Relaxed structures from a DFT study of gaseous PO2H; name: hydridodioxophosphorus

They can include metastable forms and fragments. An ion may have rearranged or come apart. Learned potentials proposed many of the starting structures.

The neutral form of P(O)2H (1 H, 2 O and 1 P atoms, singlet), relaxed in ωB97X-D3(BJ):
4
pbc="F F F"
P -0.068 0.019 -0.007
O -0.37 0.509 -1.339
O -0.835 -0.167 1.21
H 1.274 -0.361 0.137

The cation of P(O)2H (1 H, 2 O and 1 P atoms, charge +1, doublet), relaxed in ωB97X-D3(BJ):
4
pbc="F F F"
P -0.027 -0.017 0.093
O -0.363 0.373 -1.381
O -0.973 -0.096 1.164
H 1.363 -0.26 0.125

The anion of P(O)2H (1 H, 2 O and 1 P atoms, charge -1, doublet), relaxed in ωB97X-D3(BJ):
4
pbc="F F F"
P -0.134 -0.279 -0.095
O -0.355 0.595 -1.303
O -0.811 -0.047 1.232
H 1.3 -0.269 0.165
